Relaxed crystal structures

Cu5O2(AsO4)2 (P-1), relaxed in HSEsol:
{"group": "P-1", "cell": {"a": 5.109, "b": 6.195, "c": 6.256, "alpha": 100.01, "beta": 95.69, "gamma": 95.04}, "sites": [["Cu", "1a", 0, 0, 0], ["Cu", "2i", 0.1414, 0.6649, 0.2222], ["Cu", "2i", 0.2553, 0.1229, 0.5528], ["As", "2i", 0.4069, 0.6611, 0.7703], ["O", "2i", 0.0201, 0.9428, 0.2861], ["O", "2i", 0.1967, 0.4347, 0.6677], ["O", "2i", 0.2875, 0.3939, 0.1536], ["O", "2i", 0.2897, 0.8046, 0.9878], ["O", "2i", 0.422, 0.8133, 0.5704]]}

Cu5O2(PO4)2 (P-1), relaxed in r2SCAN:
{"group": "P-1", "cell": {"a": 5.011, "b": 6.235, "c": 6.167, "alpha": 99.45, "beta": 94.3, "gamma": 95.69}, "sites": [["Cu", "1a", 0, 0, 0], ["Cu", "2i", 0.1864, 0.6686, 0.2347], ["Cu", "2i", 0.2372, 0.1481, 0.5368], ["P", "2i", 0.3936, 0.6557, 0.764], ["O", "2i", 0.0421, 0.9388, 0.2921], ["O", "2i", 0.1973, 0.4469, 0.6868], ["O", "2i", 0.3237, 0.3947, 0.1645], ["O", "2i", 0.2829, 0.7971, 0.9604], ["O", "2i", 0.4137, 0.7865, 0.5698]]}

Cu2NiSiO5 (C2/m), relaxed in r2SCAN:
{"group": "C2/m", "cell": {"a": 9.318, "b": 6.243, "c": 7.91, "beta": 118.76}, "sites": [["Cu", "4e", 0.25, 0.25, 0], ["Cu", "4i", 0.1122, 0, 0.2], ["Ni", "4h", 0, 0.262, 0.5], ["Si", "4i", 0.2712, 0, 0.6473], ["O", "4i", 0.1035, 0, 0.4329], ["O", "4i", 0.1289, 0, 0.9704], ["O", "4i", 0.435, 0, 0.6265], ["O", "8j", 0.2427, 0.2177, 0.7439]]}
